Relaxed structures: R-3m NaHF2(01-12) on P3221 SiO2(10-10)

5 cells of NaHF2(01-12) on 3 of SiO2(10-10), with [01-1-1] along [1-210]; the film is strained by −1.9% and −3.9% in the plane and +4.0% along its normal. The learned potential PET-MAD placed the film on the substrate, for up to three pairs of terminations. DFT then relaxed up to 6 Å on each side of the interface, with the rest of the substrate held and the rest of the film rigid, and the same atoms of each slab alone.

The interface (70 F, 35 H, 35 Na, 90 O and 45 Si atoms), relaxed in r2SCAN+rVV10:
275
Lattice="4.874 0 0 0 16.1483 0 0 0 53.76" pbc="T T F"
O 4.473 4.505 6.634
O 4.473 9.888 6.634
O 4.473 15.271 6.634
Si 4.843 3.753 7.886
Si 4.843 9.136 7.886
Si 4.843 14.519 7.886
O 4.135 2.419 8.428
O 4.135 7.802 8.428
O 4.135 13.184 8.428
O 1.075 4.196 8.982
O 1.075 9.578 8.982
O 1.075 14.961 8.982
O 2.128 1.178 9.572
O 2.128 6.56 9.572
O 2.128 11.943 9.572
Si 3.595 1.794 9.817
Si 3.595 7.177 9.817
Si 3.595 12.559 9.817
Si 1.16 5.38 10.093
Si 1.16 10.763 10.093
Si 1.16 16.146 10.093
O 4.555 0.599 10.324
O 4.555 5.982 10.324
O 4.555 11.364 10.324
O 3.562 2.972 10.92
O 3.562 8.355 10.92
O 3.562 13.738 10.92
O 1.696 4.76 11.477
O 1.696 10.143 11.477
O 1.696 15.526 11.477
Si 2.619 3.579 12.08
Si 2.619 8.961 12.08
Si 2.619 14.344 12.08
O 1.676 2.396 12.644
O 1.676 7.778 12.644
O 1.676 13.161 12.644
O 3.544 4.193 13.245
O 3.544 9.575 13.245
O 3.544 14.958 13.245
O 4.529 1.19 13.813
O 4.529 6.573 13.813
O 4.529 11.956 13.813
Si 1.132 1.794 14.039
Si 1.132 7.177 14.039
Si 1.132 12.56 14.039
Si 3.569 0 14.339
Si 3.569 5.383 14.339
Si 3.569 10.765 14.339
O 2.092 0.604 14.565
O 2.092 5.987 14.565
O 2.092 11.37 14.565
O 1.107 2.984 15.133
O 1.107 8.367 15.133
O 1.107 13.75 15.133
O 4.112 4.779 15.731
O 4.112 10.161 15.731
O 4.112 15.544 15.731
Si 0.173 3.588 16.299
Si 0.173 8.971 16.299
Si 0.173 14.354 16.299
O 4.112 2.398 16.868
O 4.112 7.781 16.868
O 4.112 13.164 16.868
O 1.107 4.193 17.466
O 1.107 9.575 17.466
O 1.107 14.958 17.466
O 2.092 1.19 18.034
O 2.092 6.573 18.034
O 2.092 11.956 18.034
Si 3.569 1.794 18.26
Si 3.569 7.177 18.26
Si 3.569 12.56 18.26
Si 1.132 0 18.56
Si 1.132 5.383 18.56
Si 1.132 10.765 18.56
O 4.529 0.604 18.786
O 4.529 5.987 18.786
O 4.529 11.37 18.786
O 3.544 2.984 19.354
O 3.544 8.367 19.354
O 3.544 13.75 19.354
O 1.675 4.779 19.952
O 1.675 10.161 19.952
O 1.675 15.544 19.952
Si 2.61 3.588 20.52
Si 2.61 8.971 20.52
Si 2.61 14.354 20.52
O 1.675 2.398 21.089
O 1.675 7.781 21.089
O 1.675 13.164 21.089
O 3.544 4.193 21.687
O 3.544 9.575 21.687
O 3.544 14.958 21.687
O 4.529 1.19 22.255
O 4.529 6.573 22.255
O 4.529 11.956 22.255
Si 1.132 1.794 22.481
Si 1.132 7.177 22.481
Si 1.132 12.56 22.481
Si 3.562 0.007 22.771
Si 3.573 5.375 22.788
Si 3.588 10.758 22.784
O 2.081 0.596 22.987
O 2.095 5.984 23.011
O 2.112 11.378 23.02
O 1.125 2.99 23.564
O 1.17 8.378 23.562
O 1.024 13.677 23.64
O 4.128 4.768 24.179
O 4.19 10.155 24.156
O 4.083 15.559 24.158
Si 0.229 3.606 24.752
Si 0.321 9.044 24.758
Si 0.224 14.485 24.789
O 4.244 2.421 25.421
O 4.366 7.85 25.462
O 1.365 15.3 25.587
O 1.245 4.27 25.822
O 1.35 9.694 25.825
O 4.186 13.568 25.763
O 2.431 6.487 26.567
O 3.357 11.224 26.672
O 2.324 1.345 26.807
Si 3.845 7.208 26.838
Si 1.364 0.066 26.901
Si 3.853 1.872 26.906
Si 1.847 10.762 26.911
Si 1.377 5.355 26.98
O 0.941 12.068 27.015
Si 4.263 12.542 27.021
O 4.756 0.568 27.259
O 4.863 6.063 27.378
O 4.097 3.106 27.884
O 3.755 8.379 27.95
F 1.825 15.217 28.038
F 1.826 4.631 28.331
F 1.703 10.077 28.359
O 3.834 13.118 28.449
H 2.995 8.277 28.554
H 4.13 3.213 28.885
H 4.578 13.23 29.175
F 1.893 7.302 29.523
F 2.947 0.919 29.702
Na 0.346 8.886 29.93
H 4.006 0.799 30.03
Na 1.496 2.499 30.038
Na 0.464 5.612 29.981
Na 2.322 11.805 30.133
H 2.877 7.18 30.194
F 0.638 13.351 30.191
Na 1.742 15.228 30.192
F 4.447 3.642 30.285
F 0.204 0.653 30.405
F 3.966 10.47 30.553
F 3.858 7.094 30.658
F 1.291 5.476 32.062
F 1.26 8.618 32.068
F 1.525 2.377 32.245
F 1.534 11.627 32.247
F 1.633 15.094 32.358
Na 4.761 3.802 32.608
Na 4.697 10.264 32.635
Na 0.227 13.389 32.573
Na 0.218 0.606 32.7
H 2.293 5.428 32.652
H 2.238 8.647 32.656
H 2.518 2.232 32.767
Na 4.707 7.063 32.771
H 2.49 11.793 32.799
H 2.696 15.077 32.811
F 3.253 5.37 33.214
F 3.725 15.07 33.182
F 3.516 2.086 33.26
F 3.203 8.652 33.266
F 3.491 12.007 33.295
F 0.419 0.585 34.92
F 0.419 3.815 34.92
F 0.419 7.045 34.92
F 0.419 10.274 34.92
F 0.419 13.504 34.92
H 1.402 0.536 35.476
Na 3.839 2.147 35.474
H 1.402 3.765 35.476
Na 3.839 5.377 35.474
H 1.402 6.995 35.476
Na 3.839 8.607 35.474
H 1.402 10.225 35.476
Na 3.839 11.836 35.474
H 1.402 13.454 35.476
Na 3.839 15.066 35.474
F 2.384 0.478 36.03
F 2.384 3.708 36.03
F 2.384 6.937 36.03
F 2.384 10.167 36.03
F 2.384 13.397 36.03
F 4.179 2.2 37.704
F 4.179 5.43 37.704
F 4.179 8.659 37.704
F 4.179 11.889 37.704
F 4.179 15.119 37.704
Na 2.725 0.533 38.258
H 0.288 2.151 38.26
Na 2.725 3.762 38.258
H 0.288 5.38 38.26
Na 2.725 6.992 38.258
H 0.288 8.61 38.26
Na 2.725 10.222 38.258
H 0.288 11.839 38.26
Na 2.725 13.451 38.258
H 0.288 15.069 38.26
F 1.27 2.093 38.815
F 1.27 5.322 38.815
F 1.27 8.552 38.815
F 1.27 11.782 38.815
F 1.27 15.011 38.815
F 3.065 0.585 40.489
F 3.065 3.815 40.489
F 3.065 7.045 40.489
F 3.065 10.274 40.489
F 3.065 13.504 40.489
H 4.047 0.536 41.045
Na 1.61 2.147 41.043
H 4.047 3.765 41.045
Na 1.61 5.377 41.043
H 4.047 6.995 41.045
Na 1.61 8.607 41.043
H 4.047 10.225 41.045
Na 1.61 11.836 41.043
H 4.047 13.454 41.045
Na 1.61 15.066 41.043
F 0.155 0.478 41.599
F 0.155 3.708 41.599
F 0.155 6.937 41.599
F 0.155 10.167 41.599
F 0.155 13.397 41.599
F 1.991 2.122 43.273
F 1.991 5.352 43.273
F 1.991 8.582 43.273
F 1.991 11.811 43.273
F 1.991 15.041 43.273
H 2.98 2.121 43.817
H 2.98 5.351 43.817
H 2.98 8.581 43.817
H 2.98 11.81 43.817
H 2.98 15.04 43.817
Na 0.552 0.508 43.861
Na 0.552 3.737 43.861
Na 0.552 6.967 43.861
Na 0.552 10.197 43.861
Na 0.552 13.426 43.861
F 3.964 2.121 44.371
F 3.964 5.35 44.371
F 3.964 8.58 44.371
F 3.964 11.81 44.371
F 3.964 15.039 44.371
F 0.87 0.505 46.148
F 0.87 3.735 46.148
F 0.87 6.965 46.148
F 0.87 10.194 46.148
F 0.87 13.424 46.148
Na 4.269 2.12 46.593
Na 4.269 5.35 46.593
Na 4.269 8.58 46.593
Na 4.269 11.809 46.593
Na 4.269 15.039 46.593
H 1.929 0.506 46.684
H 1.929 3.735 46.684
H 1.929 6.965 46.684
H 1.929 10.195 46.684
H 1.929 13.424 46.684
F 2.901 0.505 47.165
F 2.901 3.735 47.165
F 2.901 6.965 47.165
F 2.901 10.194 47.165
F 2.901 13.424 47.165

The strained slab of R-3m NaHF2(01-12) alone (70 F, 35 H and 35 Na atoms), relaxed in r2SCAN+rVV10:
140
Lattice="4.874 0 0 0 16.1483 0 0 0 32" pbc="T T F"
F 2.502 0.453 7.102
F 2.502 3.683 7.102
F 2.502 6.913 7.103
F 2.502 10.142 7.102
F 2.502 13.372 7.102
H 3.466 0.453 7.58
H 3.467 3.684 7.58
H 3.466 6.914 7.582
H 3.466 10.142 7.582
H 3.466 13.372 7.581
Na 1.123 2.068 7.678
Na 1.123 5.298 7.678
Na 1.123 8.527 7.678
Na 1.123 11.757 7.678
Na 1.123 14.987 7.678
F 4.536 0.453 8.123
F 4.536 3.683 8.123
F 4.536 6.912 8.123
F 4.536 10.142 8.123
F 4.536 13.372 8.123
F 1.44 2.067 9.892
F 1.441 5.297 9.892
F 1.44 8.527 9.892
F 1.441 11.756 9.892
F 1.44 14.986 9.892
Na 4.857 0.452 10.403
H 2.43 2.067 10.447
Na 4.857 3.681 10.403
H 2.43 5.296 10.447
Na 4.857 6.911 10.403
H 2.43 8.527 10.446
Na 4.857 10.141 10.403
H 2.431 11.757 10.445
Na 4.857 13.37 10.403
H 2.43 14.986 10.446
F 3.421 2.066 10.985
F 3.421 5.296 10.985
F 3.421 8.525 10.985
F 3.42 11.755 10.985
F 3.421 14.985 10.985
F 0.381 0.476 12.659
F 0.381 3.705 12.659
F 0.381 6.935 12.659
F 0.381 10.165 12.659
F 0.381 13.395 12.659
H 1.364 0.426 13.216
Na 3.801 2.038 13.213
H 1.364 3.656 13.216
Na 3.801 5.268 13.213
H 1.364 6.886 13.216
Na 3.801 8.498 13.213
H 1.364 10.115 13.216
Na 3.801 11.727 13.213
H 1.364 13.345 13.216
Na 3.801 14.957 13.213
F 2.346 0.369 13.77
F 2.346 3.598 13.77
F 2.346 6.828 13.77
F 2.346 10.058 13.77
F 2.346 13.287 13.77
F 4.141 2.091 15.444
F 4.141 5.32 15.444
F 4.141 8.55 15.444
F 4.141 11.78 15.444
F 4.141 15.009 15.444
Na 2.687 0.423 15.998
H 0.249 2.041 16
Na 2.687 3.653 15.998
H 0.249 5.271 16
Na 2.687 6.883 15.998
H 0.249 8.501 16
Na 2.687 10.112 15.998
H 0.249 11.73 16
Na 2.687 13.342 15.998
H 0.249 14.96 16
F 1.232 1.984 16.554
F 1.232 5.213 16.554
F 1.232 8.443 16.554
F 1.232 11.672 16.554
F 1.232 14.902 16.554
F 3.026 0.476 18.228
F 3.026 3.705 18.228
F 3.026 6.935 18.228
F 3.026 10.165 18.228
F 3.026 13.395 18.228
H 4.009 0.426 18.784
Na 1.572 2.038 18.782
H 4.009 3.656 18.784
Na 1.572 5.268 18.782
H 4.009 6.886 18.784
Na 1.572 8.498 18.782
H 4.009 10.115 18.784
Na 1.572 11.727 18.782
H 4.009 13.345 18.784
Na 1.572 14.957 18.782
F 0.117 0.369 19.339
F 0.117 3.598 19.339
F 0.117 6.828 19.339
F 0.117 10.058 19.339
F 0.117 13.287 19.339
F 1.953 2.013 21.012
F 1.953 5.243 21.012
F 1.953 8.472 21.012
F 1.953 11.702 21.012
F 1.953 14.931 21.012
Na 0.514 0.399 21.6
H 2.942 2.012 21.556
Na 0.514 3.628 21.6
H 2.942 5.242 21.556
Na 0.514 6.858 21.6
H 2.942 8.471 21.556
Na 0.514 10.088 21.6
H 2.942 11.701 21.556
Na 0.514 13.317 21.6
H 2.942 14.931 21.556
F 3.926 2.011 22.111
F 3.926 5.241 22.111
F 3.926 8.471 22.111
F 3.926 11.7 22.111
F 3.926 14.93 22.111
F 0.832 0.396 23.888
F 0.832 3.626 23.888
F 0.832 6.856 23.888
F 0.832 10.085 23.888
F 0.832 13.315 23.888
Na 4.23 2.011 24.332
Na 4.23 5.241 24.332
Na 4.23 8.47 24.332
Na 4.23 11.7 24.332
Na 4.23 14.93 24.332
H 1.891 0.396 24.423
H 1.891 3.626 24.423
H 1.891 6.856 24.423
H 1.891 10.085 24.423
H 1.891 13.315 24.423
F 2.863 0.396 24.905
F 2.863 3.626 24.905
F 2.863 6.855 24.905
F 2.863 10.085 24.905
F 2.863 13.315 24.905

The interface (70 F, 35 H, 35 Na, 90 O and 45 Si atoms), relaxed in r2SCAN+rVV10:
275
Lattice="4.874 0 0 0 16.1483 0 0 0 53.76" pbc="T T F"
O 0.984 3.945 7.135
O 0.984 9.328 7.135
O 0.984 14.711 7.135
O 2.753 0.761 7.373
O 2.753 6.143 7.373
O 2.753 11.526 7.373
Si 1.468 5.165 7.924
Si 1.468 10.547 7.924
Si 1.468 15.93 7.924
Si 3.839 1.584 8.142
Si 3.839 6.967 8.142
Si 3.839 12.349 8.142
O 0.406 1.032 8.23
O 0.406 6.415 8.23
O 0.406 11.797 8.23
O 3.558 2.802 9.086
O 3.558 8.185 9.086
O 3.558 13.568 9.086
O 1.97 4.863 9.488
O 1.97 10.246 9.488
O 1.97 15.629 9.488
Si 2.636 3.586 10.184
Si 2.636 8.969 10.184
Si 2.636 14.352 10.184
O 1.626 2.469 10.759
O 1.626 7.852 10.759
O 1.626 13.235 10.759
O 3.572 4.16 11.37
O 3.572 9.543 11.37
O 3.572 14.926 11.37
O 4.532 1.18 11.893
O 4.532 6.563 11.893
O 4.532 11.946 11.893
Si 1.129 1.802 12.138
Si 1.129 7.185 12.138
Si 1.129 12.568 12.138
Si 3.569 0 12.439
Si 3.569 5.383 12.439
Si 3.569 10.765 12.439
O 2.092 0.604 12.665
O 2.092 5.987 12.665
O 2.092 11.37 12.665
O 1.107 2.984 13.233
O 1.107 8.367 13.233
O 1.107 13.75 13.233
O 4.112 4.779 13.831
O 4.112 10.161 13.831
O 4.112 15.544 13.831
Si 0.173 3.588 14.399
Si 0.173 8.971 14.399
Si 0.173 14.354 14.399
O 4.112 2.398 14.968
O 4.112 7.781 14.968
O 4.112 13.164 14.968
O 1.107 4.193 15.566
O 1.107 9.575 15.566
O 1.107 14.958 15.566
O 2.092 1.19 16.134
O 2.092 6.573 16.134
O 2.092 11.956 16.134
Si 3.569 1.794 16.36
Si 3.569 7.177 16.36
Si 3.569 12.56 16.36
Si 1.132 0 16.66
Si 1.132 5.383 16.66
Si 1.132 10.765 16.66
O 4.529 0.604 16.886
O 4.529 5.987 16.886
O 4.529 11.37 16.886
O 3.544 2.984 17.454
O 3.544 8.367 17.454
O 3.544 13.75 17.454
O 1.675 4.779 18.052
O 1.675 10.161 18.052
O 1.675 15.544 18.052
Si 2.61 3.588 18.62
Si 2.61 8.971 18.62
Si 2.61 14.354 18.62
O 1.675 2.398 19.189
O 1.675 7.781 19.189
O 1.675 13.164 19.189
O 3.544 4.193 19.787
O 3.544 9.575 19.787
O 3.544 14.958 19.787
O 4.529 1.19 20.355
O 4.529 6.573 20.355
O 4.529 11.956 20.355
Si 1.132 1.794 20.581
Si 1.132 7.177 20.581
Si 1.132 12.56 20.581
Si 3.569 0 20.881
Si 3.569 5.383 20.881
Si 3.569 10.765 20.881
O 2.092 0.604 21.107
O 2.092 5.987 21.107
O 2.092 11.37 21.107
O 1.107 2.984 21.675
O 1.107 8.367 21.675
O 1.107 13.75 21.675
O 4.121 4.783 22.273
O 4.11 10.16 22.275
O 4.114 15.544 22.273
Si 0.147 3.563 22.836
Si 0.147 8.947 22.83
Si 0.142 14.322 22.832
O 4.07 7.726 23.303
O 4.035 2.4 23.368
O 4.066 13.136 23.374
O 1.05 4.11 24.058
O 1.028 9.507 24.064
O 1.039 14.868 24.052
O 1.983 1.121 24.363
O 2.072 11.9 24.433
O 2.047 6.514 24.454
Si 3.433 1.736 24.706
Si 3.515 7.126 24.689
Si 3.515 12.545 24.769
Si 1.041 16.146 25.041
Si 1.096 5.368 25.076
Si 1.111 10.777 25.067
O 4.424 0.577 25.244
O 4.492 5.981 25.277
O 4.512 11.385 25.317
O 3.445 8.344 25.739
O 3.238 2.843 25.863
O 3.365 13.723 25.867
O 1.684 4.858 26.496
O 1.764 10.273 26.468
O 1.65 15.667 26.457
Si 2.143 3.355 26.932
Si 2.265 14.227 26.946
Si 2.723 9.063 26.967
O 0.984 2.48 27.467
O 1.233 13.237 27.523
F 3.935 9.679 27.817
O 1.921 8.096 27.945
F 3.229 14.878 28.198
F 3.11 3.582 28.281
Na 0.769 11.195 28.606
H 1.774 8.621 28.842
Na 0.126 1.111 28.881
F 3.533 6.112 29.035
F 3.628 12.091 28.997
Na 0.109 4.51 29.097
H 2.244 15.306 29.249
H 2.292 3.005 29.436
H 2.531 6.093 29.426
Na 0.065 13.761 29.373
Na 4.743 7.832 29.454
H 2.761 12.325 29.597
F 1.515 15.663 29.779
F 1.429 6.026 29.906
F 1.388 9.403 29.859
F 1.719 2.657 30.117
F 1.771 12.622 30.194
F 4.391 1.141 31.201
F 4.38 4.293 31.397
F 4.42 14.165 31.504
F 4.446 7.685 31.649
F 4.452 10.915 31.633
H 3.412 1.157 31.865
H 3.409 4.344 32.004
Na 0.967 6.019 32.089
Na 1.075 9.33 32.067
H 3.52 10.909 32.146
H 3.426 14.153 32.109
Na 0.964 15.724 32.119
Na 0.914 2.774 32.169
H 3.436 7.644 32.174
Na 1.02 12.465 32.192
F 2.53 1.174 32.53
F 2.461 4.354 32.621
F 2.439 7.605 32.691
F 2.48 14.198 32.689
F 2.481 10.903 32.763
F 0.62 2.777 34.358
F 0.62 6.007 34.358
F 0.62 9.236 34.358
F 0.62 12.466 34.358
F 0.62 15.696 34.358
Na 2.074 1.215 34.912
H 4.511 2.827 34.914
Na 2.074 4.444 34.912
H 4.511 6.056 34.914
Na 2.074 7.674 34.912
H 4.511 9.286 34.914
Na 2.074 10.904 34.912
H 4.511 12.515 34.914
Na 2.074 14.133 34.912
H 4.511 15.745 34.914
F 3.529 2.884 35.468
F 3.529 6.114 35.468
F 3.529 9.344 35.468
F 3.529 12.573 35.468
F 3.529 15.803 35.468
F 1.734 1.162 37.142
F 1.734 4.392 37.142
F 1.734 7.622 37.142
F 1.734 10.851 37.142
F 1.734 14.081 37.142
H 0.751 1.212 37.699
Na 3.188 2.83 37.697
H 0.751 4.441 37.699
Na 3.188 6.059 37.697
H 0.751 7.671 37.699
Na 3.188 9.289 37.697
H 0.751 10.901 37.699
Na 3.188 12.518 37.697
H 0.751 14.13 37.699
Na 3.188 15.748 37.697
F 4.643 1.269 38.253
F 4.643 4.499 38.253
F 4.643 7.729 38.253
F 4.643 10.958 38.253
F 4.643 14.188 38.253
F 2.848 2.777 39.927
F 2.848 6.007 39.927
F 2.848 9.236 39.927
F 2.848 12.466 39.927
F 2.848 15.696 39.927
Na 4.303 1.215 40.481
H 1.865 2.827 40.483
Na 4.303 4.444 40.481
H 1.865 6.056 40.483
Na 4.303 7.674 40.481
H 1.865 9.286 40.483
Na 4.303 10.904 40.481
H 1.865 12.515 40.483
Na 4.303 14.133 40.481
H 1.865 15.745 40.483
F 0.883 2.884 41.037
F 0.883 6.114 41.037
F 0.883 9.344 41.037
F 0.883 12.573 41.037
F 0.883 15.803 41.037
F 3.922 1.24 42.711
F 3.922 4.47 42.711
F 3.922 7.699 42.711
F 3.922 10.929 42.711
F 3.922 14.159 42.711
H 2.933 1.241 43.255
Na 0.487 2.854 43.299
H 2.933 4.471 43.255
Na 0.487 6.084 43.299
H 2.933 7.7 43.255
Na 0.487 9.314 43.299
H 2.933 10.93 43.255
Na 0.487 12.543 43.299
H 2.933 14.16 43.255
Na 0.487 15.773 43.299
F 1.949 1.242 43.809
F 1.949 4.471 43.809
F 1.949 7.701 43.809
F 1.949 10.931 43.809
F 1.949 14.16 43.809
F 0.169 2.857 45.586
F 0.169 6.086 45.586
F 0.169 9.316 45.586
F 0.169 12.546 45.586
F 0.169 15.775 45.586
Na 1.644 1.242 46.031
Na 1.644 4.471 46.031
Na 1.644 7.701 46.031
Na 1.644 10.931 46.031
Na 1.644 14.16 46.031
H 3.984 2.857 46.122
H 3.984 6.086 46.122
H 3.984 9.316 46.122
H 3.984 12.546 46.122
H 3.984 15.775 46.122
F 3.012 2.857 46.603
F 3.012 6.086 46.603
F 3.012 9.316 46.603
F 3.012 12.546 46.603
F 3.012 15.775 46.603
